Computed properties of Hf4TiMoSi4 (P4/m)

This crystal was built from Hf5MoSi4 (P4/m; itself a constructed crystal) by replacing 20% of the Hf by Ti in an ordered pattern.

VASP relaxed the cell in r2SCAN, with PBE PAW potentials (Si, Ti_sv, Mo_sv, Hf_pv), a 450 eV cutoff, Gaussian smearing of 0.1 eV. A copy was also relaxed with PBEsol (VASP), the machine-learned potential PET-OMat-S and mBEEF (VASP).

Computing times, on virtual CPUs of a shared Intel Xeon server
Method | k-points | One run
r2SCAN (VASP) | 5×5×9 | not given
r2SCAN (GPAW) | 5×5×9 | 8.6 min on 8 CPUs
PBEsol (VASP) | 5×5×9 | not given
SCAN (VASP) | 5×5×9 | not given
mBEEF (VASP) | 5×5×9 | not given
PET-OMat-S | n/a | under 1 s on 1 CPU
One run is the wall time to compute the 10-atom cell from scratch, at fixed geometry with those k-points, plus any analysis of its bands, orbitals and charges, which differs between methods.

mBEEF is a meta-GGA that was fitted to molecules, solids and adsorption together. The density of states is a broadened average over interpolated bands, and can be 20% or more from the value at the Fermi level itself.

Method | Formation energy (eV/atom) | Volume per atom (Å³) | Bulk modulus (GPa) | Density of states within 0.4 eV of E_F (states/eV per atom)
r2SCAN | −0.833 | 16.79 | n/a | 0.48
PBEsol | −0.852 | 16.52 | n/a | 0.52
PET-OMat-S | −0.789 | 16.98 | 159 | n/a
mBEEF | −0.751 | 16.46 | n/a | 0.50

It has no band gap in r2SCAN, and the states at the Fermi level are mainly Hf d and Ti d.

At 0 K, PET-OMat-S finds no imaginary vibration in a supercell of 80 atoms. Its r2SCAN energy of mixing from Hf5MoSi4 and Ti5MoSi4 in the P4/m structure is −18 meV/atom.

data_Hf4TiMoSi4
_symmetry_space_group_name_H-M 'P4/m'
_symmetry_Int_Tables_number 83
_cell_length_a 6.719
_cell_length_b 6.719
_cell_length_c 3.719
_cell_angle_alpha 90
_cell_angle_beta 90
_cell_angle_gamma 90
loop_
_atom_site_label
_atom_site_fract_x
_atom_site_fract_y
_atom_site_fract_z
Si1 0.3718 0.1249 0
Mo1 0.5 0.5 0
Ti1 0 0 0
Hf1 0.179 0.3299 0.5